Relaxed point defects in Li2Ga2SiTe2S4 (I-42d)

Each is one defect in a periodic cell, named by the atoms that it adds and removes. Nearby atoms may have rearranged, and its site needn't be the most stable one. Unless it was free, the lattice is the bulk crystal's, which may come from another functional.

Ga in place of one Li atom (Ga17Li15S32Si8Te16, charge +1, atomic moments summing to 0.7 μB), relaxed in r2SCAN:
88
Lattice="0 -12.0077 0 12.0077 0 0 -3.0019 3.0019 14.7176" pbc="T T T"
Si 0.008 -6 0
Si 5.998 -6.004 0.006
S 1.51 -10.82 0.944
S 7.509 -10.814 0.934
S 10.494 -7.187 0.928
S 1.519 -4.813 0.942
S 7.517 -4.823 0.947
S 4.504 -1.194 0.949
S 10.503 -1.181 0.925
S 4.495 -7.186 0.964
Li 0.176 -8.875 1.54
Li -0.189 -3.136 1.527
Li 6.02 -8.989 1.699
Li 6.008 -3.009 1.7
Ga 3.036 0.036 2.242
Ga 8.981 -0.032 2.233
Ga 3.01 -5.987 2.286
Ga 9.002 -6.017 2.279
Te 10.54 -10.438 3.599
Te 1.473 -1.564 3.599
Te 4.569 -10.494 3.674
Te 1.443 -7.49 3.681
Te 7.448 -7.527 3.686
Te 4.556 -4.47 3.693
Te 10.563 -4.512 3.678
Te 7.443 -1.502 3.672
Ga 3.033 -8.962 5.071
Ga 8.975 -8.998 5.145
Ga 8.974 -3.037 5.067
Ga 3.028 -3.004 5.151
Ga 0.004 -0.003 5.387
Li 6.005 0.004 5.604
Li -0.002 -6.005 5.655
Li 6 -6.001 5.677
S 1.525 -10.18 6.403
S 7.51 -10.211 6.449
S 4.5 -7.806 6.436
S 10.5 -7.816 6.42
S 1.506 -4.198 6.418
S 7.503 -4.195 6.427
S 4.498 -1.787 6.446
S 10.486 -1.826 6.4
Si -0.016 -9.007 7.378
Si 6 -9.006 7.387
Si 0.017 -3.003 7.373
Si 6.007 -2.994 7.382
S 1.195 -7.509 8.29
S 7.198 -7.49 8.303
S -1.199 -4.495 8.288
S 4.81 -4.507 8.302
S 1.201 -1.493 8.298
S 7.206 -1.497 8.319
S -1.196 1.485 8.3
S 4.806 1.497 8.321
Li 3.031 -8.976 9.128
Li 8.994 -9.011 9.105
Li 3.016 -2.994 9.138
Li 8.981 -3.024 9.151
Ga -0.003 -5.999 9.625
Ga 6.002 -5.997 9.639
Ga 0.004 -0.005 9.637
Ga 6.003 -0.005 9.645
Te -1.511 -7.547 11.02
Te 1.499 -4.459 11.038
Te -1.495 -1.556 11.043
Te 1.519 1.546 11.027
Te 7.507 1.554 11.043
Te 4.508 -7.55 11.053
Te 7.487 -4.443 11.065
Te 4.52 -1.559 11.066
Ga 9.002 -6.003 12.44
Ga 9.02 0.013 12.44
Ga 2.998 -6.007 12.456
Ga 3.003 -0.009 12.454
Li 0.008 -9.007 12.932
Li 6.008 -9.01 12.992
Li 0.006 -3.008 13.004
Li 6 -2.989 13.072
S 1.798 -7.501 13.776
S 7.819 -7.492 13.776
S -1.809 -4.53 13.803
S 4.183 -4.52 13.795
S 1.805 -1.489 13.79
S 7.832 -1.46 13.809
S -1.794 1.502 13.768
S 4.192 1.49 13.779
Si -2.993 -9.002 14.699
Si 2.998 -9.006 14.707

Ga in place of one Si atom (Ga17Li16S32Si7Te16, charge -3), relaxed in r2SCAN:
88
Lattice="0 -12.0077 0 12.0077 0 0 -3.0019 3.0019 14.7176" pbc="T T T"
Si 6.002 -6.012 0.079
Ga -0.003 0.001 0.088
S 7.525 -10.796 0.819
S 10.452 -7.208 0.763
S 1.558 -4.805 0.771
S 4.472 -1.208 0.827
S 1.661 -10.736 1.011
S 4.509 -7.214 1.034
S 7.5 -4.808 1.03
S 10.34 -1.271 1.007
Li -0.013 -9.005 1.658
Li 0.013 -3.003 1.65
Li 5.995 -2.92 1.833
Li 6.016 -9.085 1.85
Ga 2.89 -5.993 2.273
Ga 9.124 -6.017 2.271
Ga 3.109 0.048 2.285
Ga 8.885 -0.042 2.28
Te 10.521 -10.533 3.64
Te 10.854 -4.718 3.647
Te 1.477 -1.481 3.636
Te 7.503 -7.485 3.68
Te 1.168 -7.296 3.659
Te 4.509 -4.515 3.675
Te 4.831 -10.746 3.768
Te 7.146 -1.24 3.755
Ga 3.013 -8.988 4.738
Ga 9.007 -2.993 4.71
Ga 9.024 -9.018 5.08
Ga 2.982 -2.991 5.069
Li 6.005 -5.996 5.708
Li -0.009 -0.005 5.658
Li -0.026 -5.991 5.891
Li 6.001 -0.001 6.048
S 1.47 -10.163 6.369
S 4.547 -7.845 6.415
S 1.558 -4.189 6.443
S 7.469 -4.143 6.41
S 10.542 -1.869 6.408
S 7.577 -10.169 6.483
S 10.464 -7.839 6.461
S 4.418 -1.839 6.476
Si -0.01 -9.05 7.343
Si 0.038 -2.984 7.348
Si 6.041 -8.96 7.364
Si 5.96 -3.04 7.353
S 1.163 -7.51 8.301
S -1.13 -4.55 8.275
S 1.238 -1.507 8.345
S 7.124 -1.465 8.277
S -1.205 1.484 8.348
S 4.866 1.489 8.303
S 7.237 -7.494 8.373
S 4.771 -4.526 8.35
Li 9.01 -2.998 8.637
Li 3.027 -8.994 8.876
Li 9.014 -9.022 9.125
Li 3.019 -2.996 9.106
Ga 6.011 -5.996 9.646
Ga 0.008 -0.02 9.631
Ga -0.003 -6.035 9.66
Ga 6.017 0.017 9.684
Te 7.581 -4.421 10.934
Te -1.571 -1.582 10.924
Te 4.507 -7.556 11.042
Te 1.516 1.538 11.03
Te -1.493 -7.585 11.085
Te 1.495 -4.451 11.054
Te 4.521 -1.567 11.076
Te 7.516 1.574 11.094
Ga 8.956 -6.021 12.443
Ga 9.068 0.008 12.445
Ga 3.01 -5.998 12.455
Ga 2.992 -0.022 12.465
Li 6.09 -3.128 12.982
Li -0.07 -2.901 12.951
Li -0.036 -9.08 13.156
Li 6.044 -8.963 13.175
S 1.8 -7.508 13.717
S -1.8 -4.497 13.687
S 7.813 -1.508 13.688
S 4.193 1.493 13.731
S 7.762 -7.359 13.819
S 4.184 -4.495 13.8
S 1.814 -1.523 13.803
S -1.758 1.357 13.822
Si 9.009 -3.003 14.634
Si 2.995 -9.006 14.671

Ga in place of one Si atom (Ga17Li16S32Si7Te16, charge -1), relaxed in r2SCAN:
88
Lattice="0 -12.0077 0 12.0077 0 0 -3.0019 3.0019 14.7176" pbc="T T T"
Si 6.004 -0.002 0.007
S 1.668 -10.744 0.909
S 4.515 -7.212 0.95
S 7.501 -4.81 0.948
S 10.344 -1.266 0.9
S 7.482 -10.821 0.979
S 10.521 -7.191 0.963
S 1.496 -4.829 0.968
S 4.531 -1.191 0.984
Li 0.002 -9.104 1.619
Li 0.007 -2.898 1.612
Li 5.997 -9.021 1.788
Li 6.018 -2.994 1.782
Ga 2.99 -6.035 2.266
Ga 9.026 -5.989 2.263
Ga 8.987 -0.071 2.252
Ga 3.03 0.069 2.258
Te 10.548 -10.545 3.647
Te 1.467 -1.471 3.641
Te 4.599 -10.519 3.749
Te 1.447 -7.554 3.661
Te 7.477 -7.494 3.68
Te 4.535 -4.512 3.677
Te 10.566 -4.457 3.651
Te 7.414 -1.49 3.739
Ga 3.017 -9.009 5.104
Ga 9.029 -9.021 5.071
Ga 2.978 -2.99 5.062
Ga 8.992 -3.006 5.088
Li -0.004 -6.008 5.563
Li 6.007 -6.004 5.611
Li 0.004 -0.01 5.585
Li 6.015 -0.006 5.708
S 1.515 -10.209 6.422
S 7.526 -10.181 6.425
S 4.502 -7.801 6.436
S 10.525 -7.824 6.392
S 1.497 -4.204 6.38
S 7.507 -4.198 6.438
S 4.472 -1.821 6.411
S 10.496 -1.823 6.421
Si 0.004 -3.017 7.349
Si 0.007 -9.018 7.359
Si 6.018 -8.99 7.37
Si 5.981 -3.005 7.357
S 1.194 -7.521 8.319
S 7.21 -7.49 8.311
S -1.179 -4.531 8.289
S 4.793 -4.515 8.295
S 1.202 -1.511 8.281
S 7.17 -1.482 8.279
S -1.195 1.492 8.295
S 4.83 1.511 8.318
Li 9.002 -3.004 8.987
Li 3.008 -9.01 9.131
Li 9.006 -9.016 9.134
Li 3.005 -2.999 9.104
Ga -0.008 -6.029 9.642
Ga 6.004 -5.994 9.634
Ga -0.002 -0.019 9.615
Ga 6.023 0.018 9.65
Te 1.519 -4.476 11.026
Te 7.528 -4.405 10.964
Te -1.526 -1.59 10.961
Te 4.486 -1.526 11.034
Te 1.47 1.546 11.042
Te 4.538 -7.565 11.059
Te -1.533 -7.536 11.065
Te 7.541 1.535 11.071
Ga 3.018 -6.02 12.457
Ga 8.939 -5.976 12.465
Ga 2.975 0.013 12.462
Ga 9.072 -0.024 12.469
Li -0.011 -2.993 12.913
Li 6.02 -3.015 12.923
Li -0.084 -8.998 13.08
Li 6.103 -9.005 13.099
S -1.804 -4.482 13.737
S 7.816 -1.528 13.74
S 1.817 -7.513 13.756
S 7.743 -7.338 13.809
S 4.206 -4.501 13.763
S 1.798 -1.511 13.771
S -1.732 1.332 13.811
S 4.185 1.504 13.755
Si -2.998 -3.006 14.709
Si 3.003 -3.007 14.716
Ga -2.998 3.002 14.715

Si in place of one S atom (Ga16Li16S31Si9Te16, charge -2), relaxed in r2SCAN:
88
Lattice="0 -12.0077 0 12.0077 0 0 -3.0019 3.0019 14.7176" pbc="T T T"
Si 5.996 -6.028 0.007
Si 6.046 -0.047 0.024
Si 0.016 -11.855 0.067
Si 1.607 -10.435 0.766
S 10.392 -1.179 0.823
S 4.494 -7.236 0.939
S 10.51 -7.218 0.944
S 1.475 -4.827 0.942
S 7.513 -10.813 0.966
S 7.484 -4.828 0.971
S 4.633 -1.214 1.054
Li 0.096 -2.805 1.577
Li 5.929 -9.103 1.826
Li 6.055 -3.003 1.875
Li -0.047 -8.925 1.963
Ga 2.94 0.184 2.085
Ga 2.987 -6.025 2.245
Ga 9.034 -0.028 2.227
Ga 9.03 -6.01 2.268
Te 10.583 -4.452 3.62
Te 1.521 -1.469 3.628
Te 10.575 -10.535 3.685
Te 7.488 -7.533 3.679
Te 4.541 -4.534 3.686
Te 7.489 -1.468 3.738
Te 4.598 -10.588 3.782
Te 1.485 -7.46 3.77
Ga 9.016 -9.063 5.099
Ga 3.055 -9.037 5.083
Ga 2.97 -2.998 5.053
Ga 9.031 -3.007 5.085
Li 0.072 -0.048 5.53
Li -0.024 -5.964 5.624
Li 6.022 -6.042 5.596
Li 6.025 -0.01 5.698
S 1.516 -10.212 6.408
S 4.506 -7.812 6.444
S 10.517 -7.83 6.401
S 1.523 -4.206 6.442
S 7.523 -4.216 6.403
S 4.502 -1.84 6.394
S 10.526 -1.817 6.419
S 7.527 -10.206 6.484
Si 0.013 -9.023 7.348
Si 5.999 -3.029 7.332
Si 6.003 -9.005 7.383
Si 0.018 -3.01 7.367
S 1.2 -7.526 8.31
S 7.201 -7.503 8.318
S -1.177 -4.521 8.302
S 4.809 -4.533 8.276
S 1.202 -1.509 8.324
S 7.183 -1.519 8.28
S -1.181 1.49 8.301
S 4.804 1.492 8.32
Li 9.003 -9.031 9.068
Li 2.995 -3.044 9.075
Li 8.999 -3.025 9.063
Li 2.958 -9.067 9.165
Ga -0.007 -6.04 9.636
Ga 5.996 -6.01 9.63
Ga 0.001 -0.003 9.647
Ga 6.005 -0.021 9.625
Te -1.539 -7.563 11.011
Te 4.513 -7.583 11.028
Te 1.526 -4.5 11.034
Te 7.512 -4.45 10.99
Te -1.532 -1.573 10.994
Te 4.465 -1.55 11.014
Te 7.544 1.503 10.994
Te 1.424 1.564 11.12
Ga 3.025 -6.053 12.473
Ga 8.954 -6.043 12.471
Ga 2.976 0.006 12.463
Ga 9.032 -0.012 12.495
Li 6.076 -9.122 12.933
Li -0.003 -2.993 12.888
Li 6.002 -3.03 12.906
Li -0.275 -8.752 13.282
S -1.851 -4.426 13.648
S 7.697 -7.509 13.651
S 4.23 1.481 13.725
S 1.855 -7.542 13.781
S 4.204 -4.506 13.761
S 1.802 -1.532 13.765
S 7.76 -1.515 13.751
S -1.878 1.465 13.831
Si 8.977 -3 14.684

Si in place of one S atom (Ga16Li16S31Si9Te16, charge -1, atomic moments summing to 0.3 μB), relaxed in r2SCAN:
88
Lattice="0 -12.0077 0 12.0077 0 0 -3.0019 3.0019 14.7176" pbc="T T T"
Si 11.961 -11.945 0.029
Si 5.988 -6.026 0.005
Si 6.014 -0.033 0.008
S 10.386 -1.212 0.841
S 10.47 -7.184 0.897
S 1.487 -4.825 0.947
S 7.488 -10.813 0.952
S 4.496 -7.226 0.959
S 7.479 -4.813 0.951
S 4.579 -1.227 1
Si 1.424 -10.524 1.087
Li 0.087 -2.861 1.61
Li 5.963 -9.059 1.847
Li 6.05 -2.994 1.841
Li -0.113 -8.752 2.016
Ga 9.012 -0.018 2.231
Ga 3.02 0.119 2.164
Ga 3.006 -6.004 2.263
Ga 9.012 -5.987 2.26
Te 10.582 -4.455 3.622
Te 1.517 -1.484 3.647
Te 10.57 -10.525 3.673
Te 7.488 -7.516 3.68
Te 4.562 -4.51 3.68
Te 7.472 -1.465 3.729
Te 4.634 -10.579 3.792
Te 1.508 -7.425 3.797
Ga 3.064 -9.034 5.095
Ga 9.024 -9.039 5.095
Ga 2.982 -3.007 5.07
Ga 9.021 -3.006 5.082
Li -0.034 -5.951 5.625
Li 6.016 -6.022 5.596
Li 0.067 -0.049 5.57
Li 6.046 -0.015 5.746
S 1.526 -10.209 6.407
S 4.522 -7.811 6.442
S 10.53 -7.825 6.395
S 1.521 -4.211 6.438
S 7.521 -4.212 6.406
S 4.496 -1.838 6.409
S 10.518 -1.826 6.418
S 7.553 -10.192 6.479
Si 0.022 -9.018 7.347
Si 6 -3.026 7.343
Si 6.024 -9 7.383
Si 0.013 -3.019 7.365
S 1.203 -7.525 8.317
S 7.207 -7.5 8.339
S -1.186 -4.528 8.297
S 4.807 -4.529 8.283
S 1.205 -1.51 8.3
S 7.193 -1.511 8.274
S -1.183 1.49 8.282
S 4.821 1.487 8.299
Li 9 -3.024 9.047
Li 2.992 -9.044 9.114
Li 9.02 -9.018 9.073
Li 3.005 -3.028 9.073
Ga -0.005 -6.033 9.632
Ga 5.992 -6.004 9.635
Ga -0.004 -0.014 9.608
Ga 6.009 -0.021 9.618
Te -1.513 -7.56 11.041
Te 4.475 -7.556 11.024
Te 1.505 -4.477 11.028
Te 7.512 -4.452 11.009
Te -1.528 -1.555 10.996
Te 4.489 -1.558 11.027
Te 1.483 1.528 11.045
Te 7.532 1.523 10.987
Ga 2.973 -6.034 12.474
Ga 8.957 -6.03 12.459
Ga 2.992 -0.016 12.461
Ga 9.023 0.01 12.455
Li 6.01 -9.075 12.871
Li -0.017 -2.994 12.904
Li -0.036 -9.066 13.002
Li 6.006 -3.025 12.953
S 7.711 -7.539 13.639
S -1.836 -4.467 13.694
S 7.8 -1.494 13.742
S 4.208 1.496 13.727
S 1.788 -7.544 13.781
S 4.183 -4.518 13.766
S 1.793 -1.529 13.761
S -1.853 1.48 13.816
Si 8.994 -2.996 14.684

Si in place of one Te atom (Ga16Li16S32Si9Te15, charge -2), loosely relaxed in r2SCAN:
88
Lattice="0 -12.0077 0 12.0077 0 0 -3.0019 3.0019 14.7176" pbc="T T T"
Si -0.002 -11.983 0.045
Si 5.998 -6.005 0.009
Si 11.994 -6.003 0.018
Si 6.011 -0.02 0.005
S 7.528 -10.812 0.9
S 4.496 -7.201 0.931
S 1.498 -4.812 0.938
S 4.504 -1.169 0.926
S 1.484 -10.829 0.984
S 10.504 -7.202 0.959
S 7.49 -4.815 0.968
S 10.486 -1.191 0.95
Li 5.822 -9.136 1.817
Li 0.069 -8.988 1.783
Li 5.964 -2.976 1.751
Li 0.068 -2.937 1.764
Ga 2.974 -6.039 2.284
Ga 8.995 -6.019 2.312
Ga 8.983 0.01 2.265
Ga 3.257 0.239 2.497
Te 7.421 -7.558 3.635
Te 1.504 -1.464 3.645
Si 4.76 -10.496 3.707
Te 10.535 -10.499 3.681
Te 1.493 -7.54 3.711
Te 4.52 -4.498 3.681
Te 10.571 -4.478 3.662
Te 7.439 -1.485 3.698
Ga 3.228 -9.225 4.88
Ga 8.965 -9.022 5.101
Ga 2.967 -2.969 5.081
Ga 9.008 -2.985 5.071
Li 5.859 0.096 5.519
Li 5.961 -6.054 5.589
Li 0.041 -6.041 5.569
Li 0.069 -0.019 5.567
S 1.479 -10.18 6.383
S 10.472 -7.811 6.401
S 1.499 -4.193 6.438
S 7.502 -4.206 6.381
S 4.501 -1.813 6.42
S 10.494 -1.803 6.425
S 7.525 -10.217 6.468
S 4.486 -7.836 6.457
Si -0.014 -9.025 7.314
Si 6.004 -3.012 7.337
Si 6.002 -8.998 7.354
Si -0.015 -3.003 7.362
S 1.154 -7.493 8.277
S 7.22 -7.519 8.333
S -1.211 -4.497 8.325
S 4.821 -4.518 8.297
S 1.176 -1.501 8.316
S 7.201 -1.535 8.319
S -1.219 1.517 8.329
S 4.826 1.485 8.316
Li 2.991 -8.999 8.949
Li 8.998 -9.015 9.117
Li 2.997 -3.016 9.061
Li 9.01 -2.996 9.124
Ga -0.014 -6.021 9.622
Ga 6.009 -6.021 9.61
Ga -0.011 0.021 9.619
Ga 6.003 -0.017 9.612
Te 4.476 -7.557 11
Te 1.496 -4.461 11.028
Te 7.505 -4.471 11.04
Te 4.486 -1.559 11.021
Te 7.494 1.532 11.042
Te 1.505 1.566 11.023
Te -1.493 -7.563 11.07
Te -1.499 -1.533 11.056
Ga 3.006 -6.007 12.448
Ga 3.001 0.007 12.44
Ga 8.996 -6.021 12.476
Ga 8.998 0.007 12.48
Li 5.984 -8.988 12.96
Li 0.002 -3.006 12.992
Li 5.998 -3.001 12.962
Li 0.009 -9.028 13.097
S 4.194 -4.484 13.743
S 4.212 1.5 13.729
S 1.83 -7.499 13.761
S 7.789 -7.519 13.752
S -1.824 -4.5 13.771
S 1.813 -1.494 13.762
S 7.796 -1.509 13.768
S -1.832 1.489 13.805

Si in place of one Te atom (Ga16Li16S32Si9Te15, charge -1, atomic moments summing to 0.4 μB), relaxed in r2SCAN:
88
Lattice="0 -12.0077 0 12.0077 0 0 -3.0019 3.0019 14.7176" pbc="T T T"
Si 6.006 -6.011 0.008
Si 11.999 -6.015 0.019
Si 11.999 0 0.022
S 7.545 -10.829 0.891
S 4.483 -1.159 0.927
S 1.48 -10.82 0.95
S 4.52 -7.216 0.955
S 10.502 -7.207 0.965
S 1.503 -4.832 0.959
S 7.498 -4.81 0.957
S 10.501 -1.207 0.961
Li 5.947 -2.99 1.72
Li 6.032 -9.074 1.761
Li 0.046 -8.993 1.775
Li 0.064 -2.964 1.761
Ga 2.991 -6.05 2.288
Ga 9.001 -6.003 2.287
Ga 8.999 0.003 2.262
Ga 3.124 0.205 2.394
Si 4.615 -10.416 3.6
Te 1.493 -1.459 3.649
Te 10.547 -10.505 3.681
Te 1.52 -7.581 3.711
Te 7.44 -7.516 3.671
Te 4.527 -4.5 3.679
Te 10.569 -4.488 3.669
Te 7.431 -1.491 3.668
Ga 3.139 -9.241 5.022
Ga 8.99 -9.01 5.092
Ga 2.976 -2.971 5.078
Ga 8.996 -2.994 5.071
Li 5.973 0.09 5.532
Li 0.059 -6.047 5.576
Li 5.946 -6.034 5.615
Li 0.039 -0.023 5.584
S 1.479 -10.209 6.44
S 7.509 -10.196 6.428
S 10.491 -7.808 6.399
S 1.5 -4.184 6.427
S 7.496 -4.2 6.381
S 4.51 -1.793 6.392
S 10.487 -1.806 6.409
S 4.465 -7.846 6.462
Si 6.007 -2.997 7.336
Si -0.02 -9.011 7.352
Si 6 -8.994 7.366
Si -0.019 -2.999 7.359
S 1.161 -7.487 8.29
S 7.215 -7.51 8.323
S -1.214 -4.497 8.315
S 4.813 -4.501 8.284
S 1.171 -1.493 8.305
S 7.209 -1.52 8.309
S -1.227 1.52 8.335
S 4.829 1.479 8.309
Li 2.995 -9 8.968
Li 2.983 -3.013 9.066
Li 9.01 -2.996 9.139
Li 8.998 -9 9.155
Ga -0.014 -6.001 9.63
Ga 6.002 -6.005 9.609
Ga -0.014 0.019 9.628
Ga 6.006 -0.022 9.622
Te 4.474 -7.548 10.997
Te 1.499 -4.452 11.037
Te 7.506 -4.472 11.04
Te 4.484 -1.562 11.021
Te 1.509 1.562 11.025
Te -1.483 -7.556 11.075
Te -1.5 -1.539 11.057
Te 7.493 1.527 11.051
Ga 3.006 -6.002 12.446
Ga 2.994 -0.003 12.443
Ga 8.997 -6.023 12.475
Ga 8.997 -0.009 12.479
Li 6.001 -3.001 12.949
Li 5.972 -8.99 12.951
Li 0.001 -3.011 12.996
Li 0.022 -9.036 13.085
S 4.201 1.491 13.743
S 1.829 -7.488 13.775
S 7.789 -7.528 13.757
S -1.818 -4.514 13.781
S 4.205 -4.498 13.759
S 1.81 -1.502 13.778
S 7.8 -1.515 13.783
S -1.824 1.479 13.798
Si 3.003 2.985 14.715

Si in place of one Li atom (Ga16Li15S32Si9Te16, charge +3), loosely relaxed in r2SCAN:
88
Lattice="0 -12.0077 0 12.0077 0 0 -3.0019 3.0019 14.7176" pbc="T T T"
Si 0.011 -5.993 0.034
Si 5.98 -6.014 0.048
S 1.508 -10.789 0.921
S 7.535 -10.819 0.89
S 4.483 -1.191 0.932
S 10.523 -1.188 0.893
S 4.464 -7.174 1.016
S 10.51 -7.197 0.974
S 7.53 -4.861 0.987
S 1.493 -4.801 1.017
Li 0.323 -8.769 1.417
Li 11.671 -3.228 1.414
Li 6.065 -8.953 1.512
Li 5.974 -3.049 1.525
Ga 8.953 -0.105 2.14
Ga 3.068 0.118 2.158
Ga 2.987 -5.974 2.337
Ga 9.021 -6.037 2.324
Te 4.64 -10.492 3.604
Te 10.508 -10.534 3.646
Te 7.385 -1.498 3.589
Te 7.448 -7.591 3.667
Te 1.4 -7.492 3.734
Te 10.608 -4.513 3.72
Te 4.563 -4.42 3.676
Te 1.499 -1.459 3.653
Ga 3.093 -8.978 4.926
Ga 8.922 -3.017 4.915
Si -0.003 0.005 5.141
Ga 8.853 -9.036 5.228
Ga 3.152 -2.971 5.227
Li 6.006 0.001 5.552
Li -0.003 -6.007 5.832
Li 6.005 -6.007 5.812
S 1.191 -10.482 6.216
S -1.192 -1.527 6.207
S 10.394 -7.873 6.431
S 1.606 -4.137 6.42
S 7.621 -4.11 6.443
S 7.431 -10.281 6.497
S 4.386 -7.895 6.463
S 4.574 -1.722 6.492
Si -0.215 -9.149 7.382
Si 5.92 -9.062 7.428
Si 0.211 -2.862 7.374
Si 6.089 -2.946 7.413
S -1.127 -4.339 8.15
S 1.126 -7.671 8.151
S 4.878 -4.503 8.243
S 7.136 -7.501 8.25
S 7.264 -1.472 8.389
S 1.328 -1.427 8.419
S -1.33 1.424 8.432
S 4.744 1.466 8.397
Li 3.012 -8.958 9.232
Li 8.904 -8.997 9.187
Li 3.11 -3.003 9.184
Li 8.998 -3.046 9.25
Ga 0.009 -5.995 9.515
Ga 6.008 -5.996 9.646
Ga 0.002 -0.008 9.728
Ga 6.001 -0.012 9.705
Te -1.525 -7.487 10.949
Te 1.525 -4.484 10.959
Te 4.526 -7.551 11.069
Te 7.463 -4.423 11.093
Te -1.479 -1.588 11.104
Te 4.538 -1.584 11.127
Te 1.51 1.562 11.08
Te 7.483 1.561 11.106
Ga 2.984 -6.017 12.439
Ga 9.013 -5.969 12.435
Ga 2.994 -0.028 12.476
Ga 9.024 0.011 12.46
Li -0.018 -8.954 12.9
Li 5.999 -9.007 13.044
Li 0.051 -3.047 13
Li 5.978 -3.001 13.154
S 1.792 -7.492 13.789
S 7.84 -7.48 13.756
S -1.799 -4.517 13.833
S 4.137 -4.546 13.829
S 1.799 -1.484 13.847
S -1.773 1.511 13.768
S 4.186 1.462 13.813
S 7.833 -1.455 13.851
Si -2.979 -8.99 14.664
Si 2.992 2.995 14.687

Si in place of one Li atom (Ga16Li15S32Si9Te16, charge +2, atomic moments summing to 0.6 μB), loosely relaxed in r2SCAN:
88
Lattice="0 -12.0077 0 12.0077 0 0 -3.0019 3.0019 14.7176" pbc="T T T"
Si 5.99 -6.003 0.025
Si 5.992 -0.001 0.028
S 10.507 -7.203 0.91
S 1.505 -4.791 0.929
S 10.508 -1.184 0.925
S 1.505 -10.82 0.956
S 7.539 -10.83 0.957
S 4.483 -7.165 0.995
S 7.526 -4.841 0.964
S 4.472 -1.184 0.982
Li 0.301 -8.794 1.434
Li 11.691 -3.218 1.422
Li 6.041 -8.976 1.586
Li 5.999 -3.014 1.597
Ga 9.021 -6.046 2.274
Ga 2.988 -5.949 2.284
Ga 8.976 -0.096 2.25
Ga 3.043 0.098 2.266
Te 10.58 -10.553 3.733
Te 4.611 -10.457 3.66
Te 7.489 -7.594 3.658
Te 1.433 -7.474 3.673
Te 10.572 -4.521 3.668
Te 4.523 -4.403 3.668
Te 7.407 -1.534 3.657
Te 1.431 -1.443 3.741
Ga 3.052 -8.943 5.016
Ga 8.953 -3.054 5.017
Ga 8.956 -9.02 5.204
Ga 3.05 -2.983 5.216
Si 0 0.001 5.464
Li 6.002 0.004 5.595
Li -0.002 -6.004 5.652
Li 6.001 -6.002 5.671
S 1.429 -10.223 6.275
S 10.58 -1.783 6.278
S 4.462 -7.814 6.448
S 10.471 -7.804 6.436
S 1.534 -4.207 6.437
S 7.543 -4.19 6.442
S 7.487 -10.232 6.486
S 4.522 -1.769 6.491
Si -0.056 -9.022 7.36
Si 5.968 -9.014 7.401
Si 0.06 -2.984 7.361
Si 6.039 -2.991 7.401
S 1.194 -7.556 8.258
S 7.171 -7.492 8.297
S 4.833 -4.511 8.296
S -1.191 -4.445 8.264
S 7.229 -1.496 8.344
S 1.224 -1.443 8.251
S -1.215 1.441 8.251
S 4.78 1.491 8.339
Li 8.958 -9.036 9.086
Li 3.054 -2.969 9.114
Li 3.05 -8.959 9.196
Li 8.963 -3.044 9.215
Ga 0.007 -5.997 9.596
Ga 0.007 0 9.635
Ga 6 -6.003 9.654
Ga 5.999 -0.007 9.657
Te -1.515 -7.548 10.983
Te 1.523 -4.459 11.006
Te -1.48 -1.558 11.039
Te 1.502 1.556 11.034
Te 4.525 -7.559 11.087
Te 7.475 -4.446 11.09
Te 4.513 -1.561 11.081
Te 7.496 1.564 11.053
Ga 9.008 -6.011 12.432
Ga 9.028 0.022 12.425
Ga 2.995 -6.009 12.459
Ga 2.983 -0.012 12.457
Li 0.007 -8.981 12.941
Li 6.004 -9.031 13.043
Li 0.024 -3.013 12.987
Li 5.98 -2.994 13.094
S 1.808 -7.485 13.819
S 7.831 -7.496 13.774
S -1.795 -4.53 13.793
S 4.163 -4.531 13.817
S 1.8 -1.484 13.812
S 7.836 -1.465 13.787
S -1.786 1.504 13.767
S 4.16 1.473 13.817
Si -2.987 -9.005 14.694
Si -2.989 -2.998 14.7
